Relaxed surfaces of RbCo3Ru4O12 (Im-3)

Miller indices refer to the conventional cell with roughly a = 7.4 Å. A slab's termination, or an adsorbate's site, needn't be the most stable one. Unless it was free, the lattice is the bulk crystal's, which may come from another functional.

A (100) slab (9 Co, 36 O, 3 Rb and 12 Ru atoms, net moment 0.4 μB), relaxed in r2SCAN with the first 20 atoms held:
60
Lattice="7.4492 0 0 0 7.4492 0 0 0 25.744" pbc="T T F"
Co 0 0 11.675
Co 3.725 0 11.675
O 2.389 1.33 11.675
O 5.06 1.33 11.675
Co 0 3.725 11.675
Rb 3.725 3.725 11.675
O 2.389 6.119 11.675
O 5.06 6.119 11.675
O 0 1.336 13.004
O 1.33 3.725 13.01
O 6.119 3.725 13.01
O 0 6.113 13.004
Ru 1.862 1.862 13.537
Ru 5.587 1.862 13.537
Ru 1.862 5.587 13.537
Ru 5.587 5.587 13.537
O 2.395 0 14.063
O 5.054 0 14.063
O 3.725 2.389 14.069
O 3.725 5.06 14.069
Rb 0.078 0 7.074
O 6.289 2.369 8.039
O 1.461 2.473 7.971
Co 0.03 3.725 8.005
O 1.461 4.976 7.971
O 6.289 5.08 8.039
Co 2.947 3.725 8.217
Co 3.746 0 8.884
O 1.996 0 9.097
O 5.496 0 9.076
O 3.765 2.045 9.051
O 3.765 5.404 9.051
Ru 1.781 1.847 9.819
Ru 5.717 1.882 9.751
Ru 1.781 5.602 9.819
Ru 5.717 5.567 9.751
O 0.007 1.382 10.397
O 1.366 3.725 10.395
O 6.077 3.725 10.378
O 0.007 6.067 10.397
Rb 0.008 0 15.408
O 1.33 2.419 15.381
O 6.126 2.422 15.379
Co 0.011 3.725 15.365
Co 3.725 3.725 15.42
O 1.33 5.03 15.381
O 6.126 5.027 15.379
Co 3.713 0 15.517
O 3.737 2.341 16.706
O 3.737 5.108 16.706
O 5.12 0 16.844
O 2.32 0 16.865
Ru 5.653 1.936 17.184
Ru 1.799 1.958 17.218
Ru 1.799 5.491 17.218
Ru 5.653 5.514 17.184
O 7.448 1.527 17.682
O 7.448 5.922 17.682
O 1.669 3.725 17.815
O 5.863 3.725 17.798

A (110) slab (6 Co, 24 O, 2 Rb and 8 Ru atoms), relaxed in r2SCAN with the first 16 atoms held:
40
Lattice="6.4512 0 0 -2.1504 6.0822 0 0 0 25.6859" pbc="T T F"
Ru 1.075 1.521 11.528
Co 4.301 1.521 11.528
O 1.539 3.473 11.533
Co 0 4.562 11.528
Ru 3.226 4.562 11.528
O -1.539 5.65 11.524
O -0.611 2.068 12.469
O 2.147 5.969 12.469
O 2.154 1.41 13.217
O 3.689 3.581 13.217
O 0.004 4.559 13.413
Rb 0 0 14.162
Ru 3.226 0 14.162
Ru -1.075 3.041 14.162
Co 2.15 3.041 14.162
O 4.297 1.523 14.911
Rb 1.991 3.154 7.758
O 1.641 0.48 8.025
O 4.395 4.375 8.025
O 4.235 1.567 8.258
Co -2.085 6.036 8.874
Ru 3.169 0.117 9.013
Ru 5.247 3.056 9.013
O 0.062 4.517 9.663
O 0.036 1.64 9.801
O 2.766 5.502 9.801
O 2.752 0.999 10.651
O 4.276 3.155 10.651
O 0.63 2.496 15.082
O 2.158 4.657 15.082
O 2.138 0.147 15.912
O 4.875 4.017 15.912
Co 4.271 1.541 16.768
Ru 1.01 1.635 16.78
Co 0.01 4.554 16.847
Ru 3.096 4.585 16.78
O 5.819 0.447 16.958
O 2.743 2.622 17.001
O 0.024 2.904 17.685
O 1.57 5.091 17.685

A (310) slab (15 Co, 60 O, 5 Rb and 20 Ru atoms, net moment 1.9 μB), relaxed in r2SCAN with the first 39 atoms held:
100
Lattice="7.4492 0 0 -3.7246 11.7782 0 0 0 28.346" pbc="T T F"
O 1.33 3.623 11.906
O 6.119 3.623 11.906
O 0 11.439 11.993
Ru 1.862 0 12.661
Ru 5.587 0 12.661
Co 0 5.889 12.661
Co 3.725 5.889 12.661
O 0 0.339 13.329
O -1.33 8.155 13.417
O 1.33 8.155 13.417
O 3.725 4.205 13.508
O 2.389 1.598 13.755
O 5.06 1.598 13.755
Ru 1.862 3.533 13.839
Ru 5.587 3.533 13.839
Co 0 9.423 13.839
Rb 3.725 9.423 13.839
O -1.336 5.469 13.923
O 1.336 5.469 13.923
O 0 2.862 14.17
O 3.725 6.728 14.349
O -1.33 10.69 14.262
O 1.33 10.69 14.262
Co 0 1.178 15.017
Co 3.725 1.178 15.017
Ru -1.862 7.067 15.017
Ru 1.862 7.067 15.017
O 0 7.406 15.685
O 2.395 3.444 15.772
O 5.054 3.444 15.772
O 3.725 11.272 15.864
O -2.389 8.665 16.111
O 2.389 8.665 16.111
Rb 0 4.711 16.195
Co 3.725 4.711 16.195
Ru -1.862 10.6 16.195
Ru 1.862 10.6 16.195
O 2.389 0.757 16.278
O 5.06 0.757 16.278
Rb 0 7.206 8.393
Co 3.725 4.247 8.732
O 2.481 5.688 8.704
O 4.968 5.688 8.704
O 0 1.699 8.822
O -2.33 11.113 9.043
O 2.33 11.113 9.043
O 2.341 3.114 9.138
O 5.108 3.114 9.138
Ru 1.76 1.103 9.221
Ru 5.689 1.103 9.221
Co 3.725 7.067 9.223
O 3.725 0.492 9.306
O -2.427 8.322 9.608
O 2.427 8.322 9.608
O 0 4.596 9.688
Co 3.725 10.098 9.906
Ru 1.783 4.729 10.316
Ru 5.666 4.729 10.316
Co 0 10.656 10.299
O 0 8.863 10.894
O 3.725 5.031 11.018
O 1.353 1.147 11.103
O 6.096 1.147 11.103
O -1.326 6.331 11.387
O 1.326 6.331 11.387
Co 0 2.37 11.506
Rb 3.725 2.364 11.45
Ru -1.853 8.245 11.451
Ru 1.853 8.245 11.451
O -2.354 10.164 11.551
O 2.354 10.164 11.551
O 3.725 7.586 11.852
O 2.423 5.988 16.612
O 5.026 5.988 16.612
O 0 9.972 16.601
O 0 2.09 16.686
Co 3.725 8.247 17.302
Ru 1.849 2.265 17.389
Ru 5.6 2.265 17.389
Co 0 8.269 17.424
O 3.725 2.322 18.08
O -2.352 10.639 18.142
O 2.352 10.639 18.142
O 0 6.515 18.275
Ru -1.88 5.967 18.493
Ru 1.88 5.967 18.493
O -2.376 7.842 18.524
O 2.376 7.842 18.524
Co 0 0.139 18.552
O 1.823 3.989 18.585
O 5.626 3.989 18.585
Co 3.725 3.965 18.703
O 1.342 1.303 18.896
O 6.107 1.303 18.896
O 0 9.117 19.181
O 3.725 5.668 19.254
Ru -1.988 9.388 19.542
Ru 1.988 9.388 19.542
Rb 3.725 0.338 19.842
O 3.725 9.597 20.29

A (411) slab (18 Co, 72 O, 6 Rb and 24 Ru atoms, net moment 8.2 μB), relaxed in r2SCAN with the first 48 atoms held:
120
Lattice="10.5347 0 0 -5.2674 11.1738 0 0 0 26.3156" pbc="T T F"
O -0.945 2.93 11.342
O 2.638 6.743 11.28
O 8.841 0.09 11.462
Ru 2.634 1.862 11.53
Ru 7.901 1.862 11.53
Rb 0 7.449 11.53
Co 5.267 7.449 11.53
O 6.961 3.634 11.598
O 6.212 0.794 11.717
O -2.638 8.155 11.779
O -1.693 5.407 12.225
O 4.323 2.575 12.347
Ru 0 4.345 12.408
Ru 5.267 4.345 12.408
O -4.519 9.928 12.406
Co -2.634 9.932 12.408
O -0.749 9.936 12.409
Co 2.634 9.932 12.408
O 6.212 6.115 12.469
O 1.693 3.283 12.591
O 2.638 0.536 13.036
O 4.323 7.896 13.098
O 3.574 5.056 13.217
Rb 0 1.242 13.285
Co 5.267 1.242 13.285
Ru -2.634 6.828 13.285
Ru 2.634 6.828 13.285
O 1.693 8.6 13.354
O 7.897 1.948 13.535
O 0.945 5.76 13.473
O 3.574 10.373 13.98
O -0.945 7.541 14.102
O -0.749 3.729 14.165
Co 2.634 3.725 14.163
O 6.016 3.721 14.162
Co 7.901 3.725 14.163
Ru 0 9.311 14.163
Ru 5.267 9.311 14.163
O 0.945 11.081 14.224
O -3.574 8.249 14.346
O 7.905 5.502 14.792
O 4.323 1.689 14.854
Ru 2.634 0.621 15.041
Ru 7.901 0.621 15.041
Co 0 6.208 15.041
Rb 5.267 6.208 15.041
O -1.693 10.022 14.973
O 1.693 2.393 15.109
Rb 5.046 9.12 7.178
O -1.169 5.132 7.423
O -0.436 2.531 7.784
O 2.311 1.544 7.875
O 1.579 4.789 8.136
O 2.513 9.384 8.306
Ru 1.338 3.003 8.446
Ru 8.651 3.69 8.405
O 6.754 7.322 8.379
Co 0.615 9.095 8.69
O 3.979 6.884 8.813
Co 7.88 0.018 8.914
Rb 5.115 2.532 8.891
Ru -0.093 5.53 8.9
O 0.999 7.297 8.859
O 0.716 11.038 8.878
O 9.767 0.013 8.992
Co 2.366 0.2 9.121
O 7.046 4.652 9.077
Ru 5.613 6.083 9.264
O 7.962 1.904 9.456
O -1.097 9.186 9.467
O -3.728 9.779 9.644
Co -0.509 1.938 9.675
O -1.674 6.357 9.824
Ru -2.725 8.019 9.773
Ru 2.723 8.022 9.761
O 2.609 3.196 10.02
O 3.657 0.561 10.446
O 4.378 8.746 10.545
O 1.028 1.046 10.602
O 4.589 4.944 10.606
Co 2.64 4.959 10.639
Ru 5.233 10.466 10.646
O 0.756 5.007 10.709
Co 7.869 5.014 10.683
Ru -0.01 10.583 10.681
O 1.679 9.437 10.877
O -4.245 10.621 15.188
O 2.56 6.956 15.288
O 3.609 4.224 15.704
Co 2.619 8.723 15.904
O 4.465 8.666 15.85
O 0.756 8.849 15.932
Ru 0.066 3.147 16.012
Ru 5.236 3.093 15.977
O 0.994 4.862 15.967
Co -2.657 8.769 15.988
O 9.472 1.376 16.056
O 6.86 1.922 16.157
O 2.676 10.51 16.515
O -0.979 6.505 16.565
Ru 7.827 5.522 16.708
O 2.715 0.789 16.893
O -1.592 3.901 16.871
O 6.281 4.486 16.942
Ru 2.598 5.609 16.893
O 6.913 7.374 16.968
Ru -0.045 7.901 17.401
Co 8.16 2.327 17.469
Co 2.62 2.548 17.543
Ru 5.193 8.076 17.52
O -1.558 8.987 17.486
O 0.772 2.56 17.593
O 4.484 2.551 17.564
Co 9.315 0.065 17.671
O 4.199 6.57 17.686
O 1.527 6.968 17.84
Rb 5.415 0.082 18.013
O 2.607 4.314 18.168
O 4.922 9.684 18.266
O 8.293 1.076 18.756
